Relaxed structures from a DFT study of the reaction Ga(CH3)3(g) + NH2* → NH(Ga(CH3)2)* + CH4(g) (exchange with a surface group; the two bonds swap partners) at a surface Al atom on otherwise H-covered AlN(0001)

They can include metastable forms and reference structures, such as a clean host or a free molecule. Learned potentials proposed many of the starting structures, and made any amorphous part.

A slab (Al48B3C3F9GaH28N49), relaxed in r2SCAN+rVV10 with the first 45 atoms held:
141
Lattice="10.7519 0 0 -5.3759 9.3114 0 0 0 27.5" pbc="T T F"
F 3.006 1.156 6
F 8.248 2.026 6
F -0.502 3.026 6
F -2.37 4.259 6
F 2.872 5.129 6
F 4.874 6.13 6
F 3.006 7.363 6
F -2.504 8.233 6
F -0.502 9.234 6
B 3.584 0 6.457
B -1.792 3.104 6.457
B 3.584 6.208 6.457
H 8.96 0 6.987
H 0.896 1.552 6.987
H 6.272 1.552 6.987
H 3.584 3.104 6.987
H 0.896 4.656 6.987
H 6.272 4.656 6.987
H -1.792 6.208 6.987
H -4.48 7.76 6.987
H 0.896 7.76 6.987
N 3.584 0 7.997
N 8.96 0 7.997
N 0.896 1.552 7.997
N 6.272 1.552 7.997
N -1.792 3.104 7.997
N 3.584 3.104 7.997
N 0.896 4.656 7.997
N 6.272 4.656 7.997
N -1.792 6.208 7.997
N 3.584 6.208 7.997
N -4.48 7.76 7.997
N 0.896 7.76 7.997
Al 1.792 0 8.585
Al 7.168 0 8.585
Al -0.896 1.552 8.585
Al 4.48 1.552 8.585
Al 1.792 3.104 8.585
Al 7.168 3.104 8.585
Al -0.896 4.656 8.585
Al 4.48 4.656 8.585
Al -3.584 6.208 8.585
Al 1.792 6.208 8.585
Al -0.896 7.76 8.585
Al 4.48 7.76 8.585
N 7.168 0 10.47
N 9.86 1.541 10.482
N 4.482 1.555 10.468
N 1.789 3.101 10.458
N 7.166 3.093 10.474
N 4.485 4.649 10.47
N -0.898 4.66 10.477
N -3.582 6.219 10.456
N 1.78 6.21 10.464
N -0.891 7.761 10.471
N 4.485 7.769 10.465
N -3.589 9.308 10.475
Al 3.583 0.003 11.096
Al 0.902 1.544 11.096
Al 6.261 1.546 11.1
Al -1.788 3.097 11.085
Al 3.582 3.096 11.082
Al 0.899 4.658 11.082
Al 6.286 4.66 11.062
Al -1.791 6.222 11.088
Al 3.58 6.218 11.062
Al 0.891 7.758 11.101
Al 6.265 7.766 11.108
Al 3.585 9.301 11.104
N 6.31 4.664 12.92
N 3.576 6.216 12.939
N 3.582 0.014 12.992
N 0.908 1.545 12.972
N 6.249 1.546 12.99
N -1.784 3.091 13.005
N 3.575 3.102 12.953
N 0.899 4.656 12.953
N -1.79 6.233 12.959
N 0.893 7.761 12.979
N 6.256 7.762 12.991
N 3.581 9.289 12.989
Al 7.142 3.104 13.539
Al -0.883 4.697 13.54
Al 4.507 4.665 13.476
Al -0.868 1.504 13.57
Al 4.451 1.572 13.632
Al 1.787 3.107 13.591
Al -3.577 6.22 13.594
Al 1.792 6.205 13.585
Al 4.467 7.731 13.646
Al -0.896 7.776 13.622
Al -3.584 9.303 13.631
Al 1.787 9.303 13.607
N 4.584 4.665 15.291
N -0.914 4.673 15.424
N 7.15 0.012 15.483
N -0.877 1.521 15.47
N 1.784 3.122 15.464
N 7.18 3.084 15.455
N -3.568 6.216 15.456
N 1.781 6.181 15.459
N -0.893 7.783 15.497
N -3.597 9.301 15.506
N 4.442 1.64 15.563
N 4.425 7.691 15.559
Al -1.765 3.094 15.677
Al 6.257 1.552 16.034
Al 3.558 3.297 16.042
Al 6.303 4.675 16.049
Al 3.559 6.047 16.049
Al 0.853 4.653 16.124
Al -1.801 6.229 16.146
Al 0.905 7.741 16.124
Al 3.561 0.011 16.17
Al 0.924 1.557 16.157
Al 6.259 7.734 16.172
Al 3.563 9.288 16.173
N 3.396 4.67 17.516
H 6.194 4.538 17.645
H 0.952 1.633 17.749
H 0.682 4.617 17.707
H -1.802 6.147 17.734
H 1.029 7.73 17.715
H 8.905 0.124 17.758
H 6.285 1.569 17.757
H 6.243 7.674 17.764
H 4.26 4.68 18.061
C 3.744 0.107 18.151
H 2.615 4.679 18.169
H -0.633 8.978 18.325
H 3.645 1.159 18.445
H -2.327 8.844 18.763
Ga 5.763 1.234 19.362
H 2.327 8.941 19.632
H 3.963 3.031 19.758
H 5.598 3.711 19.868
C 4.975 2.849 20.115
C 1.421 9.137 20.202
H 0.836 8.219 20.252
H 7.056 0.144 21.213
H 4.941 2.742 21.2

A slab (Al48B3C3F9GaH28N49), relaxed in r2SCAN+rVV10 with the first 45 atoms held:
141
Lattice="10.7519 0 0 -5.3759 9.3114 0 0 0 27.5" pbc="T T F"
F 3.006 1.156 6
F 8.248 2.026 6
F -0.502 3.026 6
F -2.37 4.259 6
F 2.872 5.129 6
F 4.874 6.13 6
F 3.006 7.363 6
F -2.504 8.233 6
F -0.502 9.234 6
B 3.584 0 6.457
B -1.792 3.104 6.457
B 3.584 6.208 6.457
H 8.96 0 6.987
H 0.896 1.552 6.987
H 6.272 1.552 6.987
H 3.584 3.104 6.987
H 0.896 4.656 6.987
H 6.272 4.656 6.987
H -1.792 6.208 6.987
H -4.48 7.76 6.987
H 0.896 7.76 6.987
N 3.584 0 7.997
N 8.96 0 7.997
N 0.896 1.552 7.997
N 6.272 1.552 7.997
N -1.792 3.104 7.997
N 3.584 3.104 7.997
N 0.896 4.656 7.997
N 6.272 4.656 7.997
N -1.792 6.208 7.997
N 3.584 6.208 7.997
N -4.48 7.76 7.997
N 0.896 7.76 7.997
Al 1.792 0 8.585
Al 7.168 0 8.585
Al -0.896 1.552 8.585
Al 4.48 1.552 8.585
Al 1.792 3.104 8.585
Al 7.168 3.104 8.585
Al -0.896 4.656 8.585
Al 4.48 4.656 8.585
Al -3.584 6.208 8.585
Al 1.792 6.208 8.585
Al -0.896 7.76 8.585
Al 4.48 7.76 8.585
N 1.787 0 10.484
N 7.172 0.001 10.469
N 9.86 1.539 10.47
N 4.482 1.555 10.476
N 1.787 3.104 10.46
N 7.164 3.094 10.465
N -0.895 4.661 10.467
N 4.487 4.651 10.471
N -3.582 6.215 10.458
N 1.781 6.208 10.465
N -0.892 7.763 10.479
N 4.48 7.769 10.467
Al 3.583 0.004 11.098
Al 6.271 1.55 11.098
Al 0.888 1.553 11.098
Al -1.787 3.095 11.075
Al 3.578 3.103 11.078
Al 0.892 4.659 11.093
Al 6.288 4.652 11.069
Al -1.787 6.208 11.085
Al 3.579 6.216 11.067
Al 0.902 7.759 11.095
Al 6.259 7.76 11.095
Al 3.589 9.309 11.116
N 3.572 3.113 12.95
N 6.313 4.654 12.932
N 3.576 6.211 12.948
N 3.58 0.014 13.028
N 6.263 1.55 12.983
N 0.888 1.557 12.976
N -1.783 3.086 12.958
N 0.888 4.657 12.965
N -1.785 6.213 12.956
N 0.909 7.76 12.97
N 6.247 7.754 12.976
N 3.587 9.302 13.002
Al 4.511 4.666 13.485
Al 9.854 1.546 13.634
Al 4.481 1.607 13.59
Al 1.779 3.112 13.594
Al 7.189 3.093 13.576
Al -0.906 4.646 13.585
Al -3.573 6.218 13.568
Al 1.79 6.2 13.598
Al -0.87 7.739 13.567
Al 4.458 7.736 13.645
Al -3.634 9.308 13.575
Al 1.793 9.309 13.624
N 4.585 4.651 15.317
N -0.934 4.653 15.446
N -3.566 6.222 15.436
N 7.153 0.009 15.488
N -0.879 1.531 15.517
N 4.421 1.631 15.538
N 1.781 3.127 15.465
N 7.184 3.082 15.456
N 1.781 6.187 15.478
N -0.88 7.779 15.46
N -3.617 9.291 15.472
N 4.435 7.675 15.553
Al 3.563 0.014 15.721
Al 6.332 4.657 15.934
Al 6.266 1.554 16.132
Al -1.78 3.087 16.136
Al 3.541 3.282 16.061
Al 0.829 4.657 16.117
Al 3.557 6.047 16.065
Al -1.789 6.219 16.104
Al 0.915 1.564 16.16
Al 6.251 7.721 16.157
Al 0.918 7.762 16.159
Al 3.569 9.287 16.186
N 3.393 4.648 17.538
H 1.136 1.57 17.745
H 6.15 1.601 17.718
H 0.703 4.621 17.709
H 6.327 4.718 17.674
H -1.816 6.291 17.687
H 0.905 7.732 17.749
H 6.281 7.67 17.749
H 3.554 9.292 17.778
C 8.749 3.221 18.124
H 2.577 4.646 18.149
H 4.211 4.636 18.145
H -1.966 4.316 18.243
H 7.789 2.709 18.297
H -1.254 2.788 18.786
Ga 6.943 4.451 19.305
H 5.208 2.528 19.439
H -3.359 6.92 19.648
C 5.688 3.208 20.137
C -3.015 6.013 20.144
H -1.928 5.984 20.091
H 4.932 3.788 20.673
H 6.23 2.611 20.873
H -3.331 6.027 21.189

A slab (Al48B3C2F9GaH24N49), relaxed in r2SCAN+rVV10 with the first 45 atoms held:
136
Lattice="10.7519 0 0 -5.3759 9.3114 0 0 0 27.5" pbc="T T F"
F 3.006 1.156 6
F 8.248 2.026 6
F -0.502 3.026 6
F -2.37 4.259 6
F 2.872 5.129 6
F 4.874 6.13 6
F 3.006 7.363 6
F -2.504 8.233 6
F -0.502 9.234 6
B 3.584 0 6.457
B -1.792 3.104 6.457
B 3.584 6.208 6.457
H 8.96 0 6.987
H 0.896 1.552 6.987
H 6.272 1.552 6.987
H 3.584 3.104 6.987
H 0.896 4.656 6.987
H 6.272 4.656 6.987
H -1.792 6.208 6.987
H -4.48 7.76 6.987
H 0.896 7.76 6.987
N 3.584 0 7.997
N 8.96 0 7.997
N 0.896 1.552 7.997
N 6.272 1.552 7.997
N -1.792 3.104 7.997
N 3.584 3.104 7.997
N 0.896 4.656 7.997
N 6.272 4.656 7.997
N -1.792 6.208 7.997
N 3.584 6.208 7.997
N -4.48 7.76 7.997
N 0.896 7.76 7.997
Al 1.792 0 8.585
Al 7.168 0 8.585
Al -0.896 1.552 8.585
Al 4.48 1.552 8.585
Al 1.792 3.104 8.585
Al 7.168 3.104 8.585
Al -0.896 4.656 8.585
Al 4.48 4.656 8.585
Al -3.584 6.208 8.585
Al 1.792 6.208 8.585
Al -0.896 7.76 8.585
Al 4.48 7.76 8.585
N 7.17 0 10.47
N 9.857 1.54 10.478
N 4.483 1.553 10.472
N 1.788 3.103 10.456
N 7.166 3.093 10.471
N -0.897 4.659 10.475
N 4.485 4.65 10.468
N -3.582 6.217 10.455
N 1.78 6.211 10.462
N -0.892 7.763 10.477
N 4.482 7.769 10.463
N -3.586 9.309 10.483
Al 3.587 0.005 11.103
Al 6.267 1.547 11.101
Al 0.895 1.551 11.09
Al -1.789 3.096 11.086
Al 3.581 3.099 11.078
Al 0.899 4.661 11.086
Al 6.285 4.656 11.063
Al -1.79 6.216 11.084
Al 3.578 6.218 11.066
Al 0.898 7.759 11.102
Al 6.259 7.76 11.101
Al 3.586 9.301 11.113
N 3.573 3.104 12.944
N 6.307 4.661 12.92
N 3.572 6.215 12.94
N 3.588 0.017 13.03
N 6.258 1.55 12.987
N 0.896 1.554 12.963
N 8.968 3.089 12.998
N 0.9 4.659 12.955
N -1.79 6.224 12.955
N 0.9 7.762 12.977
N 6.248 7.754 12.981
N 3.584 9.288 12.999
Al -0.882 4.683 13.55
Al 4.5 4.666 13.48
Al 9.875 1.51 13.589
Al 4.478 1.608 13.622
Al 1.787 3.111 13.595
Al 7.149 3.104 13.555
Al -3.578 6.215 13.586
Al 1.794 6.205 13.605
Al -0.876 7.745 13.594
Al -3.62 9.307 13.576
Al 1.79 9.307 13.632
Al 4.46 7.723 13.664
N 4.577 4.648 15.288
N -0.912 4.672 15.427
N -3.57 6.212 15.448
N 7.155 0.009 15.491
N -0.876 1.524 15.494
N 1.78 3.117 15.455
N 7.178 3.098 15.46
N 1.77 6.194 15.476
N -0.898 7.772 15.495
N -3.613 9.305 15.459
N 4.436 1.633 15.58
N 4.437 7.671 15.574
Al -1.771 3.097 15.726
Al 3.561 0.021 15.768
Al 6.286 4.673 15.996
Al 3.537 3.314 16.111
Al 0.868 4.65 16.147
Al 3.548 6.018 16.107
Al 6.284 1.549 16.184
Al 0.929 1.568 16.163
Al -1.81 6.206 16.16
Al 6.265 7.73 16.167
Al 0.916 7.757 16.169
Al 3.562 9.271 16.202
N 3.387 4.66 17.504
H 1.093 1.573 17.745
H 0.617 4.557 17.715
H 6.166 4.645 17.657
H -1.836 6.125 17.741
H -4.329 7.767 17.738
H 8.96 0.043 17.784
H 6.329 1.63 17.76
H 0.925 7.741 17.757
H 2.553 4.66 18.095
Ga 4.831 4.676 18.902
H 4.53 7.229 19.183
H 4.425 2.15 19.253
C 4.892 2.953 19.825
C 4.94 6.415 19.78
H 5.97 6.671 20.029
H 5.911 2.645 20.056
H 4.37 6.35 20.711
H 4.348 3.062 20.766
